Relaxed structures from a DFT study of interstitial Ni at the As core of the 90° Shockley partial in GaAs (F-43m)

They can include metastable forms and reference structures, such as a clean host or a free molecule. Learned potentials proposed many of the starting structures, and made any amorphous part.

The defect in the dipole's cell (As288Ga288Ni, charge -3, net moment 1 μB), relaxed in r2SCAN:
577
Lattice="19.6274 -19.6999 0.0151 21.968 19.6999 -0.0305 0 0 16.0337" pbc="T T T"
Ga 22.711 -15.995 0.01
As 22.618 -13.537 0.008
As 10.972 -10.283 0.007
As 17.957 -10.271 0.008
As 24.881 -10.226 0.006
Ga 20.279 -9.445 0.009
As 20.322 -6.987 0.014
As 27.217 -6.97 0.009
Ga 15.699 -6.156 0.003
Ga 22.642 -6.154 0.014
Ga 29.526 -6.172 0.018
Ga 8.601 -6.119 0.012
As 36.295 -3.851 0.005
As 8.511 -3.66 0.015
As 15.829 -3.698 0.002
As 22.761 -3.7 0.022
As 29.608 -3.726 0.033
Ga 3.824 -2.863 0.009
Ga 18.19 -2.883 0.013
Ga 25.083 -2.861 0.024
As 38.297 -0.46 -0.012
As 18.52 -0.438 0.015
As 25.326 -0.408 0.038
Ga 1.132 0.411 0.018
Ga 20.842 0.408 0.012
As 21.127 2.858 0.012
As 28.074 2.872 0.022
As 14.35 2.999 -0.003
Ga 30.474 3.644 0.034
Ga 16.634 3.742 0.008
Ga 23.458 3.697 0.019
As 30.554 6.127 0.014
As 16.708 6.175 0.007
As 23.575 6.156 0.006
Ga 19.004 6.978 0.001
Ga 25.904 6.98 0.011
As 12.133 9.425 -0.012
As 19.031 9.421 -0.002
As 25.944 9.442 -0.003
Ga 14.441 10.197 0.008
Ga 21.325 10.257 -0.008
Ga 28.269 10.268 0.002
As 14.428 12.62 0.027
As 21.294 12.709 -0.018
As 28.25 12.732 -0.013
Ga 16.717 13.429 -0.005
Ga 23.592 13.542 -0.018
Ga 18.89 16.78 -0.022
Ga 31.928 -2.985 0.133
As 3.473 -0.412 0.077
Ga 7.916 0.402 0.057
Ga 27.643 0.438 0.05
Ga 13.877 0.617 0.281
As 32.425 -0.607 0.458
Ga 11.636 0.613 1.311
As 34.72 -0.625 1.824
Ga 12.18 -6.062 1.94
As 12.243 -3.576 1.853
As 10.958 2.935 1.9
Ga 8.7 7.029 1.949
As 16.961 -16.839 1.995
Ga 19.261 -15.997 2.008
As 19.158 -13.542 2.008
As 26.043 -13.496 1.992
Ga 14.449 -12.771 2.007
Ga 21.464 -12.717 2.01
As 14.459 -10.282 2.003
As 21.439 -10.261 2.01
As 28.308 -10.241 1.994
Ga 30.618 -9.478 2.005
Ga 9.816 -9.406 2.017
Ga 16.791 -9.449 2.014
Ga 23.742 -9.423 2.013
As 30.617 -7.055 2.016
As 16.838 -6.979 2.023
As 23.781 -6.972 2.016
As 9.832 -6.908 2.01
Ga 19.176 -6.163 2.021
Ga 26.091 -6.148 2.013
As 5.039 -3.664 2.021
As 19.303 -3.704 2.032
As 26.196 -3.697 2.02
Ga 35.162 -3.013 1.994
Ga 21.643 -2.868 2.029
Ga 28.513 -2.887 2.031
Ga 14.684 -2.819 1.985
As 21.909 -0.417 2.045
As 28.779 -0.432 2.004
Ga 17.489 0.397 2.045
Ga 24.245 0.427 2.049
Ga 39.342 0.411 1.988
As 31.674 2.786 2.038
As 4.235 2.876 1.998
As 17.706 2.854 2.012
As 24.596 2.874 2.029
Ga 34.126 3.53 1.975
Ga 20.01 3.684 2.019
Ga 6.487 3.763 1.962
Ga 13.202 3.823 1.974
As 34.087 6.046 1.977
As 20.125 6.139 2.007
As 13.264 6.241 2.004
As 27.065 6.157 2.02
Ga 15.573 6.978 2.01
Ga 22.433 6.979 2.01
Ga 29.418 6.954 2.034
As 15.587 9.408 2.015
As 22.476 9.438 1.999
As 29.454 9.441 2.007
Ga 17.883 10.216 2.007
Ga 24.788 10.274 2
As 17.86 12.652 2.006
As 24.77 12.734 1.99
Ga 20.135 13.511 1.991
Ga 27.085 13.575 1.994
As 20.046 15.959 1.981
Ga 22.313 16.809 1.979
As 22.02 19.267 1.993
Ga 32.924 -6.315 2.069
As 32.925 -3.912 2.132
Ga 7.357 -2.788 2.061
As 15.199 -0.408 2.067
Ga 4.666 0.429 2.065
Ga 26.967 3.689 2.051
As 7.048 -0.333 2.204
Ga 31.126 0.368 2.247
As 11.748 -0.365 3.636
Ga 35.79 0.359 3.825
Ga 11.194 -2.755 3.913
As 38.173 -0.442 3.934
Ga 9.85 3.814 3.929
As 9.842 6.245 3.946
As 20.432 -16.826 4.013
Ga 22.722 -15.991 4.02
As 15.667 -13.561 4.007
As 22.615 -13.539 4.015
Ga 17.985 -12.731 4.012
Ga 24.906 -12.708 4.011
As 10.978 -10.277 4.016
As 17.968 -10.269 4.013
As 24.871 -10.262 4.014
Ga 13.299 -9.404 4
Ga 20.288 -9.444 4.016
Ga 27.168 -9.448 4.005
As 20.334 -6.987 4.019
As 27.177 -7.016 4.018
As 13.323 -6.911 3.982
Ga 29.482 -6.259 4.017
Ga 15.679 -6.122 4.025
Ga 22.651 -6.149 4.02
Ga 8.68 -6.006 4.021
As 29.507 -3.847 4.03
As 36.278 -3.793 4.011
As 15.774 -3.654 4.039
As 22.778 -3.697 4.023
As 8.709 -3.497 4.028
Ga 3.804 -2.871 4.015
Ga 18.157 -2.863 4.034
Ga 25.101 -2.86 4.029
As 3.475 -0.416 4.021
As 25.383 -0.413 4.03
Ga 1.161 0.422 4.004
As 28.138 2.823 4.043
As 35.409 2.813 3.966
As 14.272 2.866 3.962
As 21.132 2.86 4.025
As 7.567 3.005 3.993
Ga 16.57 3.67 4.007
Ga 23.464 3.702 4.029
Ga 37.729 3.674 3.965
As 16.679 6.121 4.009
As 30.586 6.084 4.043
As 23.584 6.165 4.014
Ga 18.98 6.943 4.01
Ga 32.93 6.922 3.99
Ga 12.134 7.03 4.006
Ga 25.914 6.999 4.015
As 19.022 9.39 4.005
As 12.132 9.455 4.011
As 25.966 9.468 4.002
Ga 14.449 10.193 4.027
Ga 21.315 10.241 4.002
Ga 28.299 10.31 4.001
As 14.44 12.613 4.05
As 21.291 12.694 3.994
As 28.311 12.793 3.991
Ga 16.71 13.468 4.005
Ga 23.586 13.532 3.991
As 23.484 15.984 3.984
Ga 18.886 16.805 3.973
Ga 31.778 -3.033 4.104
As 18.485 -0.418 4.102
Ga 14.044 0.391 4.053
Ga 20.823 0.41 4.069
Ga 27.74 0.36 4.065
Ga 30.566 3.579 4.077
Ga 8.08 0.619 4.29
As 31.372 -0.659 4.459
Ga 10.313 0.608 5.331
As 34.898 -0.482 5.889
Ga 39.3 0.408 5.94
As 10.933 2.933 5.91
As 16.954 -16.837 6.01
Ga 19.26 -16.004 6.018
As 19.156 -13.545 6.02
As 26.041 -13.492 6.03
Ga 14.492 -12.726 6.011
Ga 21.463 -12.721 6.022
As 14.48 -10.251 6.002
As 21.435 -10.264 6.023
As 28.313 -10.242 6.008
Ga 30.616 -9.454 6.031
Ga 9.816 -9.404 6.019
Ga 16.81 -9.437 6.016
Ga 23.738 -9.427 6.017
As 16.855 -6.975 6.014
As 23.774 -6.979 6.026
As 30.615 -7.028 6.037
As 9.831 -6.909 6.023
Ga 19.191 -6.161 6.022
Ga 26.082 -6.159 6.025
Ga 12.176 -6.062 6.006
As 5.017 -3.692 6.009
As 19.321 -3.707 6.022
As 26.178 -3.717 6.036
As 12.229 -3.574 6.006
Ga 21.662 -2.87 6.029
Ga 28.475 -2.884 6.014
Ga 35.116 -2.946 5.986
Ga 7.321 -2.809 6.012
As 28.971 -0.508 5.971
As 21.976 -0.424 6.041
Ga 24.307 0.422 6.041
As 4.229 2.883 6.015
As 17.677 2.851 6.021
As 24.611 2.876 6.026
Ga 34.217 3.644 6.003
Ga 13.223 3.72 5.976
Ga 19.995 3.673 6.019
Ga 26.979 3.691 6.021
Ga 6.491 3.767 6.022
As 20.117 6.13 6.014
As 34.143 6.122 5.994
As 13.251 6.169 5.996
As 27.068 6.161 6.014
Ga 15.557 6.944 6.013
Ga 8.706 7.021 5.968
Ga 22.426 6.972 6.012
Ga 29.416 6.969 6.017
As 15.586 9.378 6.021
As 22.472 9.429 6.005
As 29.452 9.452 6.004
Ga 17.88 10.205 6.005
Ga 24.783 10.264 6.002
As 17.863 12.645 5.993
As 24.763 12.72 5.993
Ga 20.136 13.519 5.993
Ga 27.074 13.557 5.987
As 20.044 15.973 5.979
Ga 22.316 16.823 5.986
As 22.025 19.283 5.977
Ga 32.921 -6.275 6.058
As 32.895 -3.852 6.093
Ga 14.637 -2.79 6.065
As 6.769 -0.398 6.095
Ga 4.493 0.421 6.057
Ga 17.296 0.408 6.093
As 31.891 2.774 6.081
As 14.906 -0.338 6.21
Ga 32.612 0.366 6.253
As 10.206 -0.386 7.637
Ga 10.822 -2.776 7.914
Ga 35.966 0.357 7.877
Ga 9.865 3.783 7.931
As 20.425 -16.827 8.029
Ga 22.713 -15.993 8.03
As 15.669 -13.55 8.022
As 22.619 -13.534 8.028
Ga 17.987 -12.723 8.027
Ga 24.901 -12.667 8.022
As 10.977 -10.268 8.027
As 17.966 -10.26 8.027
As 24.882 -10.225 8.024
Ga 13.309 -9.432 8.011
Ga 20.287 -9.439 8.028
Ga 27.186 -9.413 8.012
As 13.355 -6.955 7.99
As 20.329 -6.981 8.033
As 27.216 -6.97 8.028
Ga 15.703 -6.151 8.022
Ga 29.523 -6.167 8.043
Ga 8.603 -6.118 8.029
Ga 22.649 -6.15 8.033
As 36.271 -3.815 7.967
As 8.514 -3.659 8.033
As 15.831 -3.694 8.02
As 22.773 -3.696 8.04
As 29.575 -3.721 8.039
Ga 3.831 -2.861 8.027
Ga 18.193 -2.88 8.03
Ga 25.096 -2.853 8.037
As 18.518 -0.436 8.029
As 25.42 -0.412 8.036
As 38.274 -0.449 7.971
Ga 1.147 0.417 8.04
Ga 20.841 0.408 8.021
Ga 27.81 0.382 7.965
As 28.145 2.844 8.01
As 35.431 2.798 8.001
As 7.624 2.886 8.002
As 21.125 2.858 8.023
As 14.347 2.999 8.014
Ga 30.559 3.596 8.033
Ga 16.631 3.741 8.025
Ga 23.457 3.699 8.019
Ga 37.736 3.685 7.998
As 30.583 6.098 8.006
As 9.836 6.217 7.968
As 16.707 6.173 8.023
As 23.573 6.157 8.016
Ga 32.927 6.933 7.998
Ga 12.133 6.998 7.998
Ga 19.003 6.974 8.016
Ga 25.901 6.983 8.011
As 12.131 9.429 8.01
As 19.035 9.414 8.009
As 25.944 9.445 8.007
Ga 14.444 10.187 8.02
Ga 21.327 10.256 8.007
Ga 28.268 10.278 8.002
As 14.433 12.61 8.033
As 21.301 12.708 7.997
As 28.25 12.739 7.997
Ga 16.711 13.449 7.985
Ga 23.597 13.543 7.998
As 23.503 15.996 7.988
Ga 18.882 16.787 7.981
As 3.483 -0.41 8.097
Ga 7.918 0.404 8.076
Ga 31.898 -3.009 8.152
Ga 13.875 0.617 8.298
As 32.435 -0.611 8.54
Ga 11.636 0.613 9.329
As 34.739 -0.65 9.714
As 12.243 -3.574 9.872
As 10.958 2.935 9.918
As 16.963 -16.84 10.028
Ga 19.264 -15.997 10.035
As 19.158 -13.542 10.031
As 26.043 -13.494 10.01
Ga 14.451 -12.769 10.027
Ga 21.465 -12.715 10.031
As 14.46 -10.28 10.024
As 21.441 -10.259 10.031
As 28.307 -10.239 10.014
Ga 30.613 -9.472 10.029
Ga 9.817 -9.401 10.036
Ga 16.792 -9.448 10.033
Ga 23.746 -9.419 10.033
As 16.839 -6.978 10.041
As 23.788 -6.968 10.035
As 30.612 -7.047 10.042
As 9.833 -6.904 10.029
Ga 19.178 -6.162 10.039
Ga 12.181 -6.059 9.96
Ga 26.098 -6.14 10.034
As 5.041 -3.665 10.04
As 19.306 -3.703 10.049
As 26.208 -3.688 10.039
Ga 35.132 -3.065 9.975
Ga 21.647 -2.867 10.042
Ga 14.684 -2.819 10.003
As 21.917 -0.416 10.044
As 28.819 -0.423 10.045
Ga 24.259 0.425 10.014
Ga 39.324 0.409 9.986
As 4.236 2.876 10.018
As 17.706 2.855 10.028
As 24.598 2.875 10.019
Ga 34.117 3.538 10.002
Ga 20.01 3.685 10.031
Ga 26.967 3.69 10.006
Ga 6.487 3.764 9.981
Ga 13.202 3.822 9.992
As 20.125 6.139 10.023
As 34.087 6.052 9.998
As 13.264 6.24 10.021
As 27.064 6.161 10.01
Ga 8.7 7.031 9.969
Ga 15.574 6.976 10.026
Ga 22.433 6.979 10.021
Ga 29.409 6.98 9.998
As 15.588 9.406 10.03
As 22.477 9.438 10.014
As 29.45 9.46 10
Ga 17.883 10.214 10.01
Ga 24.789 10.273 10.012
As 17.86 12.651 9.992
As 24.771 12.733 10.006
Ga 20.135 13.511 9.999
Ga 27.086 13.575 10.009
As 20.043 15.959 9.981
Ga 22.311 16.811 9.987
As 22.008 19.268 9.995
Ga 32.926 -6.339 10.071
As 32.903 -3.942 10.136
Ga 28.527 -2.874 10.059
Ga 7.358 -2.788 10.08
As 15.199 -0.407 10.084
Ga 4.668 0.429 10.086
Ga 17.488 0.398 10.059
As 31.661 2.82 10.091
As 7.05 -0.333 10.223
Ga 31.129 0.412 10.341
As 11.749 -0.364 11.654
Ga 11.194 -2.754 11.932
As 38.145 -0.455 11.912
Ga 35.724 0.308 11.854
Ga 9.85 3.813 11.947
As 20.435 -16.828 12.035
Ga 22.724 -15.99 12.04
As 15.644 -13.588 12.029
As 22.619 -13.536 12.034
Ga 17.967 -12.746 12.034
Ga 24.91 -12.699 12.029
As 10.977 -10.28 12.036
As 17.959 -10.281 12.032
As 24.882 -10.249 12.033
Ga 20.281 -9.45 12.034
Ga 13.295 -9.409 12.021
Ga 27.18 -9.425 12.025
As 20.332 -6.992 12.036
As 27.203 -6.984 12.038
As 13.322 -6.915 12.001
Ga 29.511 -6.199 12.049
Ga 15.677 -6.124 12.043
Ga 22.65 -6.15 12.037
Ga 8.679 -6.006 12.039
As 36.289 -3.833 11.984
As 22.779 -3.697 12.04
As 8.708 -3.496 12.047
Ga 3.799 -2.875 12.031
Ga 18.155 -2.864 12.049
Ga 25.103 -2.858 12.041
As 3.464 -0.419 12.035
As 25.344 -0.404 12.025
Ga 1.145 0.416 12.017
Ga 27.663 0.44 12
As 35.356 2.757 11.989
As 14.275 2.866 11.979
As 21.134 2.861 12.035
As 28.086 2.881 12.033
As 7.568 3.005 12.01
Ga 37.69 3.641 11.996
Ga 16.573 3.671 12.025
Ga 23.466 3.702 12.027
As 16.68 6.124 12.027
As 9.842 6.243 11.963
As 23.586 6.164 12.024
As 30.549 6.179 12.022
Ga 18.982 6.947 12.025
Ga 32.922 6.916 12.015
Ga 12.134 7.028 12.023
Ga 25.916 6.996 12.018
As 19.019 9.396 12.017
As 12.132 9.452 12.027
As 25.966 9.466 12.014
Ga 14.448 10.192 12.042
Ga 21.314 10.242 12.017
Ga 28.297 10.309 12.011
As 21.286 12.695 12.008
As 28.31 12.792 12.007
Ga 16.715 13.44 11.996
Ga 23.582 13.53 12.007
As 23.477 15.983 11.998
Ga 18.882 16.798 11.972
As 29.572 -3.764 12.06
As 15.773 -3.656 12.056
Ga 31.854 -2.949 12.123
As 18.486 -0.419 12.113
Ga 14.046 0.391 12.071
Ga 20.825 0.41 12.071
Ga 30.471 3.72 12.054
As 14.439 12.608 12.062
As 32.323 -0.581 12.181
Ga 8.08 0.618 12.309
Ga 10.313 0.607 13.349
As 10.935 2.932 13.927
As 16.938 -16.857 14.026
Ga 19.246 -16.014 14.034
As 19.149 -13.554 14.037
As 26.042 -13.492 14.046
Ga 14.43 -12.792 14.028
Ga 21.457 -12.724 14.039
As 14.453 -10.297 14.018
As 21.434 -10.266 14.039
As 28.315 -10.24 14.024
Ga 16.787 -9.464 14.033
Ga 30.617 -9.452 14.044
Ga 9.815 -9.405 14.038
Ga 23.739 -9.424 14.034
As 16.843 -6.995 14.03
As 23.777 -6.973 14.042
As 9.83 -6.909 14.041
Ga 19.18 -6.172 14.038
Ga 12.175 -6.063 14.024
Ga 26.087 -6.148 14.043
As 5.013 -3.697 14.026
As 19.313 -3.715 14.037
As 12.229 -3.574 14.024
Ga 35.214 -3.038 14.016
Ga 21.653 -2.875 14.043
Ga 7.316 -2.811 14.029
As 35.11 -0.632 13.974
Ga 24.274 0.432 14.045
Ga 30.873 0.386 14.008
Ga 39.26 0.383 13.954
As 31.577 2.798 14.04
As 4.231 2.881 14.031
As 17.683 2.852 14.038
As 24.588 2.881 14.042
Ga 34.061 3.449 14.018
Ga 13.226 3.719 13.993
Ga 20.002 3.675 14.035
Ga 26.941 3.709 14.04
Ga 6.492 3.767 14.038
As 34.072 6 14.01
As 20.12 6.133 14.031
As 13.253 6.167 14.011
As 27.057 6.173 14.032
Ga 15.557 6.949 14.031
Ga 8.706 7.022 13.984
Ga 22.431 6.97 14.029
Ga 29.4 6.991 14.041
As 15.584 9.384 14.041
As 22.472 9.428 14.022
As 29.445 9.466 14.026
Ga 17.879 10.209 14.021
Ga 24.785 10.259 14.019
As 17.855 12.647 14.011
As 24.759 12.717 14.01
Ga 20.128 13.519 14.009
Ga 27.073 13.55 14.006
As 20.032 15.972 13.992
Ga 22.304 16.82 13.999
As 22.002 19.279 13.986
As 30.627 -7.026 14.052
Ga 32.929 -6.259 14.074
As 32.939 -3.846 14.111
As 26.19 -3.698 14.056
Ga 28.508 -2.9 14.061
Ga 14.637 -2.79 14.082
As 6.763 -0.4 14.11
As 21.955 -0.427 14.052
As 28.631 -0.439 14.053
Ga 4.485 0.418 14.071
Ga 17.302 0.408 14.109
As 14.911 -0.338 14.226
Ni 32.949 -0.294 14.408
As 10.204 -0.387 15.654
Ga 10.82 -2.777 15.93
Ga 9.866 3.782 15.947
As 20.424 -16.831 16.04
As 15.65 -13.571 16.034
Ga 17.971 -12.735 16.039
Ga 24.9 -12.668 16.037
Ga 13.301 -9.443 16.024
Ga 27.186 -9.413 16.028
As 13.352 -6.963 16.005
Ga 35.972 0.308 16.009
As 35.388 2.741 16.007
As 7.625 2.885 16.017
Ga 37.692 3.662 15.999
As 9.836 6.216 15.982
Ga 32.914 6.911 16.009
Ga 12.134 6.996 16.012
As 23.494 15.996 16.004
